Relaxed surfaces of RhBi2 (P-1)

Miller indices refer to the conventional cell with roughly a = 6.7 Å, b = 7.0 Å, c = 7.0 Å, alpha = 104.7°, beta = 100.5°, gamma = 105.8°. A slab's termination, or an adsorbate's site, needn't be the most stable one. Unless it was free, the lattice is the bulk crystal's, which may come from another functional.

A (100) slab with N added as an adsorbate (16 Bi, 1 N and 8 Rh atoms), relaxed in r2SCAN+rVV10 with the first 12 atoms held:
25
Lattice="7.055 0 0 -1.8026 6.8525 0 0 0 24.073" pbc="T T F"
Bi 1.627 5.275 5.972
Bi 5.149 1.876 6.144
Bi 5.189 5.648 6.062
Bi 1.665 2.006 6.261
Rh -0.329 3.72 7.328
Rh 3.604 3.741 7.338
Rh 0.085 6.547 7.919
Rh 3.208 6.531 7.911
Bi -0.103 1.407 8.994
Bi 3.46 1.531 9.116
Bi 1.624 4.622 9.168
Bi 5.184 4.997 9.264
Bi -0.138 3.817 12.347
Bi 3.411 4.023 12.323
Bi 3.397 0.34 12.424
Bi -0.115 0.504 12.567
Rh 1.831 2.185 13.693
Rh 4.974 2.172 13.697
Rh 1.596 4.986 14.237
Rh 5.189 4.969 14.243
Bi 1.754 0.032 15.5
Bi 5.066 0.044 15.497
Bi -0.118 3.175 15.514
Bi 3.393 3.404 15.662
N 5.133 5.938 16.087

A (100) slab with N added as an adsorbate (16 Bi, 1 N and 8 Rh atoms), relaxed in r2SCAN+rVV10 with the first 12 atoms held:
25
Lattice="7.055 0 0 -1.8026 6.8525 0 0 0 24.073" pbc="T T F"
Bi 1.627 5.275 5.972
Bi 5.149 1.876 6.144
Bi 5.189 5.648 6.062
Bi 1.665 2.006 6.261
Rh -0.329 3.72 7.328
Rh 3.604 3.741 7.338
Rh 0.085 6.547 7.919
Rh 3.208 6.531 7.911
Bi -0.103 1.407 8.994
Bi 3.46 1.531 9.116
Bi 1.624 4.622 9.168
Bi 5.184 4.997 9.264
Bi -0.222 3.462 12.221
Bi 3.412 3.718 12.289
Bi 6.91 0.104 12.514
Bi 1.531 6.754 12.49
Rh 1.768 1.889 13.41
Rh 4.994 1.82 13.632
Rh 5.282 4.698 14.129
Rh 1.279 4.569 14.292
Bi 3.274 6.323 15.228
N 1.531 1.204 15.301
Bi 3.208 2.943 15.533
Bi -0.249 2.606 15.579
Bi -0.283 5.987 15.984

A (100) slab with N added as an adsorbate (16 Bi, 1 N and 8 Rh atoms), relaxed in r2SCAN+rVV10 with the first 12 atoms held:
25
Lattice="7.055 0 0 -1.8026 6.8525 0 0 0 24.073" pbc="T T F"
Bi 1.627 5.275 5.972
Bi 5.149 1.876 6.144
Bi 5.189 5.648 6.062
Bi 1.665 2.006 6.261
Rh -0.329 3.72 7.328
Rh 3.604 3.741 7.338
Rh 0.085 6.547 7.919
Rh 3.208 6.531 7.911
Bi -0.103 1.407 8.994
Bi 3.46 1.531 9.116
Bi 1.624 4.622 9.168
Bi 5.184 4.997 9.264
Bi -0.296 3.535 12.298
Bi 3.167 0.226 12.352
Bi 3.28 4.066 12.402
Bi 6.793 0.302 12.51
Rh 4.75 2.019 13.635
Rh 1.679 2.084 13.66
Rh 1.197 4.886 14.193
Rh 5.353 4.938 14.288
Bi 3.207 6.487 15.242
Bi -0.36 2.408 15.571
Bi 3.238 3.299 15.574
Bi -0.134 6.761 15.638
N -0.186 4.535 15.696

A (100) slab (16 Bi and 8 Rh atoms), relaxed in r2SCAN+rVV10 with the first 12 atoms held:
24
Lattice="7.055 0 0 -1.8026 6.8525 0 0 0 24.073" pbc="T T F"
Bi 1.627 5.275 5.972
Bi 5.149 1.876 6.144
Bi 5.189 5.648 6.062
Bi 1.665 2.006 6.261
Rh -0.329 3.72 7.328
Rh 3.604 3.741 7.338
Rh 0.085 6.547 7.919
Rh 3.208 6.531 7.911
Bi -0.103 1.407 8.994
Bi 3.46 1.531 9.116
Bi 1.624 4.622 9.168
Bi 5.184 4.997 9.264
Bi -0.246 3.563 12.308
Bi 3.314 3.937 12.404
Bi 3.275 0.177 12.454
Bi 6.84 0.3 12.58
Rh 1.726 2.029 13.662
Rh 4.851 2.014 13.651
Rh 1.332 4.819 14.236
Rh 5.263 4.838 14.247
Bi 3.27 6.556 15.311
Bi -0.212 6.683 15.428
Bi -0.256 2.912 15.514
Bi 3.307 3.285 15.603

A (100) slab with O added as an adsorbate (16 Bi, 1 O and 8 Rh atoms), relaxed in r2SCAN+rVV10 with the first 12 atoms held:
25
Lattice="7.055 0 0 -1.8026 6.8525 0 0 0 24.073" pbc="T T F"
Bi 1.627 5.275 5.972
Bi 5.149 1.876 6.144
Bi 5.189 5.648 6.062
Bi 1.665 2.006 6.261
Rh -0.329 3.72 7.328
Rh 3.604 3.741 7.338
Rh 0.085 6.547 7.919
Rh 3.208 6.531 7.911
Bi -0.103 1.407 8.994
Bi 3.46 1.531 9.116
Bi 1.624 4.622 9.168
Bi 5.184 4.997 9.264
Bi -0.197 3.5 12.249
Bi 3.321 3.878 12.407
Bi 3.268 0.08 12.47
Bi 6.837 0.237 12.568
Rh 4.881 1.896 13.655
Rh 1.733 1.968 13.69
Rh 5.345 4.694 14.135
Rh 1.37 4.783 14.263
Bi -0.208 2.856 15.513
Bi -0.375 6.634 15.462
Bi 3.349 3.358 15.562
Bi 2.789 6.834 15.569
O 4.622 5.779 15.921

A (100) slab with O added as an adsorbate (16 Bi, 1 O and 8 Rh atoms), relaxed in r2SCAN+rVV10 with the first 12 atoms held:
25
Lattice="7.055 0 0 -1.8026 6.8525 0 0 0 24.073" pbc="T T F"
Bi 1.627 5.275 5.972
Bi 5.149 1.876 6.144
Bi 5.189 5.648 6.062
Bi 1.665 2.006 6.261
Rh -0.329 3.72 7.328
Rh 3.604 3.741 7.338
Rh 0.085 6.547 7.919
Rh 3.208 6.531 7.911
Bi -0.103 1.407 8.994
Bi 3.46 1.531 9.116
Bi 1.624 4.622 9.168
Bi 5.184 4.997 9.264
Bi 3.504 3.73 12.135
Bi 3.554 0.19 12.503
Bi -0.069 3.818 12.528
Bi -0.077 0.393 12.586
Rh 1.93 2.011 13.721
Rh 5.059 2.13 13.758
Rh 2.007 4.762 14.09
Rh 4.95 4.929 14.193
Bi -0.195 6.593 15.297
Bi 3.412 6.793 15.505
Bi -0.009 3.019 15.636
Bi 3.484 3.149 15.766
O 0.053 0.925 16.414

A (100) slab with O added as an adsorbate (16 Bi, 1 O and 8 Rh atoms), relaxed in r2SCAN+rVV10 with the first 12 atoms held:
25
Lattice="7.055 0 0 -1.8026 6.8525 0 0 0 24.073" pbc="T T F"
Bi 1.627 5.275 5.972
Bi 5.149 1.876 6.144
Bi 5.189 5.648 6.062
Bi 1.665 2.006 6.261
Rh -0.329 3.72 7.328
Rh 3.604 3.741 7.338
Rh 0.085 6.547 7.919
Rh 3.208 6.531 7.911
Bi -0.103 1.407 8.994
Bi 3.46 1.531 9.116
Bi 1.624 4.622 9.168
Bi 5.184 4.997 9.264
Bi -0.178 3.484 12.203
Bi 3.246 0.083 12.447
Bi 3.324 3.889 12.424
Bi 6.898 0.182 12.576
Rh 4.923 1.897 13.592
Rh 1.713 1.988 13.661
Rh 5.372 4.68 14.055
Rh 1.31 4.786 14.208
Bi 3.134 6.536 15.297
Bi -0.221 2.836 15.493
Bi -0.252 6.655 15.457
Bi 3.385 2.996 15.654
O 3.423 0.903 16.418

A (100) slab (16 Bi and 8 Rh atoms), relaxed in r2SCAN+rVV10 with the first 12 atoms held:
24
Lattice="7.055 0 0 -1.8026 6.8525 0 0 0 24.073" pbc="T T F"
Bi 1.627 5.275 5.972
Bi 5.149 1.876 6.144
Bi 5.189 5.648 6.062
Bi 1.665 2.006 6.261
Rh -0.329 3.72 7.328
Rh 3.604 3.741 7.338
Rh 0.085 6.547 7.919
Rh 3.208 6.531 7.911
Bi -0.103 1.407 8.994
Bi 3.46 1.531 9.116
Bi 1.624 4.622 9.168
Bi 5.184 4.997 9.264
Bi 3.45 3.817 12.247
Bi 3.461 0.24 12.502
Bi -0.082 3.769 12.454
Bi -0.08 0.388 12.611
Rh 1.875 2.1 13.712
Rh 5.033 2.106 13.718
Rh 1.843 4.877 14.264
Rh 5.015 4.892 14.261
Bi -0.089 6.612 15.334
Bi -0.092 3.206 15.531
Bi 3.419 6.747 15.458
Bi 3.439 3.171 15.746

A (100) slab (16 Bi and 8 Rh atoms), relaxed in HSE06+D4 with the first 12 atoms held:
24
Lattice="7.055 0 0 -1.8026 6.8525 0 0 0 24.073" pbc="T T F"
Bi 1.627 5.275 5.972
Bi 5.149 1.876 6.144
Bi 5.189 5.648 6.062
Bi 1.665 2.006 6.261
Rh -0.329 3.72 7.328
Rh 3.604 3.741 7.338
Rh 0.085 6.547 7.919
Rh 3.208 6.531 7.911
Bi -0.103 1.407 8.994
Bi 3.46 1.531 9.116
Bi 1.624 4.622 9.168
Bi 5.184 4.997 9.264
Bi -0.257 3.434 12.111
Bi 3.312 3.829 12.221
Bi 3.271 0.05 12.272
Bi 6.83 0.192 12.391
Rh 1.732 1.91 13.44
Rh 4.828 1.888 13.446
Rh 1.323 4.693 14.004
Rh 5.283 4.724 14.011
Bi 3.271 6.42 15.073
Bi -0.205 6.564 15.18
Bi -0.258 2.786 15.262
Bi 3.309 3.168 15.361

A (100) slab with N added as an adsorbate (16 Bi, 1 N and 8 Rh atoms), relaxed in HSE06+D4 with the first 12 atoms held:
25
Lattice="7.055 0 0 -1.8026 6.8525 0 0 0 24.073" pbc="T T F"
Bi 1.627 5.275 5.972
Bi 5.149 1.876 6.144
Bi 5.189 5.648 6.062
Bi 1.665 2.006 6.261
Rh -0.329 3.72 7.328
Rh 3.604 3.741 7.338
Rh 0.085 6.547 7.919
Rh 3.208 6.531 7.911
Bi -0.103 1.407 8.994
Bi 3.46 1.531 9.116
Bi 1.624 4.622 9.168
Bi 5.184 4.997 9.264
Bi -0.144 3.587 12.144
Bi 3.404 3.758 12.115
Bi 3.386 0.103 12.228
Bi 6.939 0.258 12.375
Rh 1.811 1.945 13.468
Rh 4.985 1.932 13.465
Rh 1.614 4.737 13.997
Rh 5.157 4.718 14.017
Bi -0.046 6.635 15.234
Bi 3.27 6.662 15.238
Bi -0.129 2.951 15.268
Bi 3.382 3.151 15.42
N 5.136 5.741 15.811

A (100) slab with O added as an adsorbate (16 Bi, 1 O and 8 Rh atoms), relaxed in HSE06+D4 with the first 12 atoms held:
25
Lattice="7.055 0 0 -1.8026 6.8525 0 0 0 24.073" pbc="T T F"
Bi 1.627 5.275 5.972
Bi 5.149 1.876 6.144
Bi 5.189 5.648 6.062
Bi 1.665 2.006 6.261
Rh -0.329 3.72 7.328
Rh 3.604 3.741 7.338
Rh 0.085 6.547 7.919
Rh 3.208 6.531 7.911
Bi -0.103 1.407 8.994
Bi 3.46 1.531 9.116
Bi 1.624 4.622 9.168
Bi 5.184 4.997 9.264
Bi -0.234 3.424 12.051
Bi 3.28 3.82 12.218
Bi 1.419 6.851 12.27
Bi 6.79 0.168 12.405
Rh 4.832 1.833 13.418
Rh 1.71 1.883 13.478
Rh 5.327 4.634 13.908
Rh 1.323 4.697 14.022
Bi -0.404 6.543 15.235
Bi -0.249 2.76 15.253
Bi 3.318 3.309 15.318
Bi 2.748 6.752 15.289
O 4.574 5.713 15.655

A (100) slab with O added as an adsorbate (16 Bi, 1 O and 8 Rh atoms), relaxed in HSE06+D4 with the first 12 atoms held:
25
Lattice="7.055 0 0 -1.8026 6.8525 0 0 0 24.073" pbc="T T F"
Bi 1.627 5.275 5.972
Bi 5.149 1.876 6.144
Bi 5.189 5.648 6.062
Bi 1.665 2.006 6.261
Rh -0.329 3.72 7.328
Rh 3.604 3.741 7.338
Rh 0.085 6.547 7.919
Rh 3.208 6.531 7.911
Bi -0.103 1.407 8.994
Bi 3.46 1.531 9.116
Bi 1.624 4.622 9.168
Bi 5.184 4.997 9.264
Bi -0.275 3.297 11.966
Bi 3.243 3.752 12.207
Bi 1.342 6.682 12.207
Bi 6.78 0.015 12.374
Rh 4.771 1.683 13.285
Rh 1.662 1.762 13.342
Rh 5.3 4.499 13.798
Rh 1.204 4.57 13.943
Bi 3.031 6.307 15.005
Bi -0.319 2.555 15.114
Bi -0.326 6.456 15.162
Bi 3.286 2.767 15.345
O 3.333 0.707 16.116

A (100) slab (16 Bi and 8 Rh atoms), relaxed in RPBE:
24
Lattice="7.055 0 0 -1.8026 6.8525 0 0 0 24.1475" pbc="T T F"
Bi 1.597 5.137 6.968
Bi 5.117 1.704 7.124
Bi 5.153 5.502 7.05
Bi 1.629 1.813 7.249
Rh -0.345 3.562 8.352
Rh 3.56 3.578 8.363
Rh 0.036 6.387 8.99
Rh 3.184 6.375 8.972
Bi -0.135 1.281 10.102
Bi 3.429 1.384 10.23
Bi 1.595 4.459 10.285
Bi 5.146 4.817 10.366
Bi -0.205 3.747 13.782
Bi 3.315 0.327 13.917
Bi 3.346 4.105 13.862
Bi 6.878 0.43 14.046
Rh 1.757 2.189 15.175
Rh 4.905 2.177 15.158
Rh 1.381 4.987 15.784
Rh 5.286 5.002 15.796
Bi 3.312 6.751 16.898
Bi 1.627 0.008 17.023
Bi -0.212 3.062 17.097
Bi 3.344 3.427 17.18

A (100) slab with OH added as an adsorbate (16 Bi, 1 H, 1 O and 8 Rh atoms), relaxed in RPBE with the first 12 atoms held:
26
Lattice="7.055 0 0 -1.8026 6.8525 0 0 0 24.1475" pbc="T T F"
Bi 1.597 5.137 5.718
Bi 5.153 5.502 5.8
Bi 5.117 1.704 5.874
Bi 1.629 1.813 5.999
Rh -0.345 3.562 7.102
Rh 3.56 3.578 7.113
Rh 0.036 6.387 7.74
Rh 3.184 6.375 7.722
Bi -0.135 1.281 8.852
Bi 3.429 1.384 8.98
Bi 1.595 4.459 9.035
Bi 5.146 4.817 9.116
Bi -0.248 3.669 12.486
Bi 3.234 0.282 12.627
Bi 3.283 4.098 12.612
Bi 6.849 0.359 12.763
Rh 4.846 2.118 13.879
Rh 1.715 2.159 13.931
Rh 5.273 4.924 14.451
Rh 1.279 4.971 14.477
Bi 3.231 6.699 15.543
Bi -0.278 6.827 15.737
Bi -0.259 3.006 15.818
Bi 3.332 3.314 15.972
O 3.579 1.394 17.377
H 3.714 1.576 18.324

A (100) slab (16 Bi and 8 Rh atoms), relaxed in RPBE with the first 12 atoms held:
24
Lattice="7.055 0 0 -1.8026 6.8525 0 0 0 24.1475" pbc="T T F"
Bi 1.597 5.137 5.718
Bi 5.153 5.502 5.8
Bi 5.117 1.704 5.874
Bi 1.629 1.813 5.999
Rh -0.345 3.562 7.102
Rh 3.56 3.578 7.113
Rh 0.036 6.387 7.74
Rh 3.184 6.375 7.722
Bi -0.135 1.281 8.852
Bi 3.429 1.384 8.98
Bi 1.595 4.459 9.035
Bi 5.146 4.817 9.116
Bi -0.304 3.918 12.547
Bi 3.246 4.28 12.623
Bi 3.211 0.497 12.675
Bi 6.776 0.604 12.807
Rh 4.799 2.349 13.913
Rh 1.657 2.36 13.935
Rh 1.28 5.159 14.549
Rh 5.183 5.172 14.558
Bi 5.013 0.071 15.656
Bi 1.524 0.18 15.783
Bi -0.317 3.233 15.858
Bi 3.242 3.597 15.941
